Relaxed structures from a DFT study of the aqueous cleavage of the Si-O bond of SiF3-OSiH3 (a cluster model of SiO2) by H2SO4; 3 further explicit waters, its parts already together

They can include metastable forms and fragments. Learned potentials proposed many of the starting structures.

The reactants' complex (3 F, 11 H, 8 O, 1 S and 2 Si atoms, singlet), relaxed in B3LYP-D4 in a continuum of water:
25
pbc="F F F"
F 3.375 -0.672 -0.281
Si 1.907 -1.113 0.164
F 1.055 -0.976 -1.165
F 2.056 -2.649 0.527
O 1.447 -0.194 1.352
Si 0.85 0.396 2.782
O -1.697 0.047 0.944
S -1.952 -1.395 0.761
O -0.719 -2.167 0.729
O -2.636 -1.541 -0.68
O -2.962 -1.907 1.664
O 1.559 2.485 -0.807
O -1.313 -0.247 -2.683
O -0.844 1.626 -0.921
H 0.176 1.681 2.511
H 2.018 0.618 3.666
H -0.061 -0.589 3.396
H -1.109 1.05 -0.128
H 1.999 2.43 0.057
H 2.171 2.065 -1.434
H -1.887 -0.064 -3.445
H -2.094 -1.123 -1.406
H -0.531 -0.699 -3.04
H 0.138 1.92 -0.844
H -0.948 1.016 -1.719

The products' complex (3 F, 11 H, 8 O, 1 S and 2 Si atoms, singlet), relaxed in B3LYP-D4 in a continuum of water:
25
pbc="F F F"
F -1.278 -2.034 3.338
Si -1.054 -0.842 2.274
F -2.507 -0.145 2.608
F -0.214 0.447 2.764
O 0.628 1.853 -0.344
Si 1.055 3.015 -1.458
O -1.756 -0.82 -1.689
S -2.269 -0.305 -0.413
O -1.983 1.114 -0.221
O -3.639 -0.679 -0.161
O -1.34 -1.07 0.646
O 1.802 -0.515 -0.089
O 0.582 -1.689 1.889
O 0.644 -1.645 -2.027
H 0.461 4.325 -1.096
H 2.532 3.089 -1.415
H 0.599 2.632 -2.817
H -0.324 -1.334 -1.899
H -0.332 1.621 -0.27
H 1.452 0.421 -0.151
H 1.134 -1.259 1.155
H 1.172 -1.878 2.64
H 2.772 -0.464 -0.088
H 0.664 -2.615 -1.926
H 1.2 -1.224 -1.251

An intermediate (3 F, 11 H, 8 O, 1 S and 2 Si atoms, singlet), relaxed in B3LYP-D4 in a continuum of water:
25
pbc="F F F"
F 2.24 2.07 0.861
Si 1.897 0.498 0.626
F 3.531 0.175 0.349
F 1.912 -0.491 1.917
O 1.47 -0.06 -0.879
Si 2.422 -0.57 -2.156
O -1.866 1.839 1.663
S -0.7 1.072 2.16
O -1.127 -0.273 2.616
O 0.157 0.853 0.899
O 0.044 1.782 3.177
O -1.171 -0.702 -1.252
O -2.718 1.255 -0.65
O -1.627 -2.047 0.894
H 3.173 -1.793 -1.798
H 1.468 -0.874 -3.247
H 3.345 0.506 -2.579
H -2.382 1.52 0.3
H -1.416 -1.326 1.622
H -0.225 -0.416 -1.155
H -1.257 -1.127 -2.121
H -2.12 0.489 -0.988
H -2.599 2.02 -1.243
H -1.453 -1.614 -0.02
H -0.999 -2.785 1.003

An intermediate (3 F, 11 H, 8 O, 1 S and 2 Si atoms, singlet), relaxed in B3LYP-D4 in a continuum of water:
25
pbc="F F F"
F 2.752 -0.718 1.738
Si 1.955 -0.422 0.328
F 3.269 0.224 -0.365
F 1.602 -1.979 0.096
O 1.118 -0.084 -1.311
Si 1.706 0.719 -2.7
O -0.999 1.589 2.18
S 0.16 0.725 2.449
O -0.219 -0.622 2.854
O 0.788 0.574 0.981
O 1.146 1.356 3.295
O -1.372 -0.611 -1.083
O -2.202 1.559 -0.081
O -1.56 -2.212 0.974
H 2.833 -0.062 -3.242
H 0.552 0.731 -3.621
H 2.114 2.084 -2.318
H -1.739 1.581 0.836
H -1.144 -1.7 1.702
H 0.113 -0.319 -1.292
H -1.824 -0.961 -1.869
H -3.166 1.536 0.069
H -1.922 0.672 -0.549
H -1.49 -1.287 -0.336
H -2.472 -2.374 1.263

An intermediate (3 F, 11 H, 8 O, 1 S and 2 Si atoms, singlet), relaxed in B3LYP-D4 in a continuum of water:
25
pbc="F F F"
F -1.329 -1.532 2.004
Si -1.817 -0.329 1.035
F -3.174 -0.39 0.152
F -2.614 0.421 2.294
O -0.774 0.939 0.784
Si -0.561 2.329 1.718
O 2.694 -0.828 1.615
S 2.65 -1.487 0.148
O 3.822 -2.324 0.132
O 1.381 -2.212 0.066
O 2.706 -0.368 -0.804
O 0.661 1.062 -1.45
O -1.014 -0.384 -2.828
O -1.05 -1.31 -0.327
H 0.568 3.036 1.078
H -0.217 1.949 3.104
H -1.78 3.163 1.677
H -0.109 -1.636 -0.199
H -1.791 0.069 -3.195
H 0.099 0.566 -2.13
H 1.481 0.491 -1.244
H -0.707 -0.995 -3.519
H -1.15 -1.019 -1.276
H 1.914 -0.262 1.772
H 0.109 1.051 -0.607

An intermediate (3 F, 11 H, 8 O, 1 S and 2 Si atoms, singlet), relaxed in B3LYP-D4 in a continuum of water:
25
pbc="F F F"
F -0.019 1.84 -1.705
Si 0.426 0.372 -1.054
F 0.624 -1.188 -0.402
F 1.248 -0.069 -2.435
O 1.821 0.983 -0.242
Si 3.404 1.043 -0.744
O -0.651 0.788 0.422
S -0.469 1.14 1.876
O -1.426 2.127 2.289
O -0.475 -0.08 2.678
O 0.949 1.775 1.961
O -2.921 -1.564 -0.196
O -0.978 -2.255 1.331
O -1.165 -0.316 -1.791
H 3.538 1.87 -1.966
H 3.927 -0.319 -1
H 4.159 1.668 0.367
H -1.659 0.321 -2.335
H -3.564 -0.954 0.206
H -3.445 -2.266 -0.617
H -0.266 -2.082 0.655
H -0.86 -1.49 1.982
H 1.475 1.501 1.106
H -1.843 -2.066 0.816
H -1.83 -0.78 -1.202

An intermediate (3 F, 11 H, 8 O, 1 S and 2 Si atoms, singlet), relaxed in B3LYP-D4 in a continuum of water:
25
pbc="F F F"
F -0.684 -2.611 1.871
Si -0.737 -1.008 1.472
F -2.362 -0.845 1.75
F -0.301 -0.505 3.007
O -0.649 0.805 0.998
Si -0.278 2.135 1.997
O -1.164 -1.236 -2.625
S -1.843 -0.827 -1.378
O -1.827 0.645 -1.222
O -3.165 -1.402 -1.274
O -0.936 -1.383 -0.25
O 2.088 0.407 -0.867
O 1.102 -1.093 1.079
O 1.248 -0.667 -3.05
H 1.101 1.963 2.487
H -0.389 3.3 1.095
H -1.255 2.22 3.098
H 0.241 -0.889 -2.876
H -1.105 0.963 0.097
H 1.776 1.326 -0.799
H 1.471 -0.509 0.349
H 1.691 -1.008 1.848
H 3.058 0.456 -0.813
H 1.621 -0.212 -2.21
H 1.296 -0.028 -3.785

An intermediate (3 F, 11 H, 8 O, 1 S and 2 Si atoms, singlet), relaxed in B3LYP-D4 in a continuum of water:
25
pbc="F F F"
F -1.906 2.057 0.281
Si -1.526 0.458 0.58
F -1.793 0.613 2.213
F -3.054 -0.128 0.293
O 0.246 1.044 0.88
Si 0.754 2.666 1.045
O -1.3 -2.332 -1.193
S -0.815 -2.576 0.275
O -1.749 -3.474 0.894
O -0.836 -1.206 0.92
O 0.561 -3.031 0.244
O 2.108 -0.727 0.287
O 1.304 0.214 -1.968
O -1.071 0.2 -1.139
H -0.033 3.286 2.124
H 2.182 2.553 1.406
H 0.589 3.369 -0.241
H -1.242 -1.33 -1.399
H 0.971 0.349 0.797
H 3.008 -0.704 0.65
H 1.777 -1.651 0.364
H 1.376 -0.401 -2.721
H 1.793 -0.198 -1.174
H 0.296 0.256 -1.667
H -1.641 0.693 -1.752
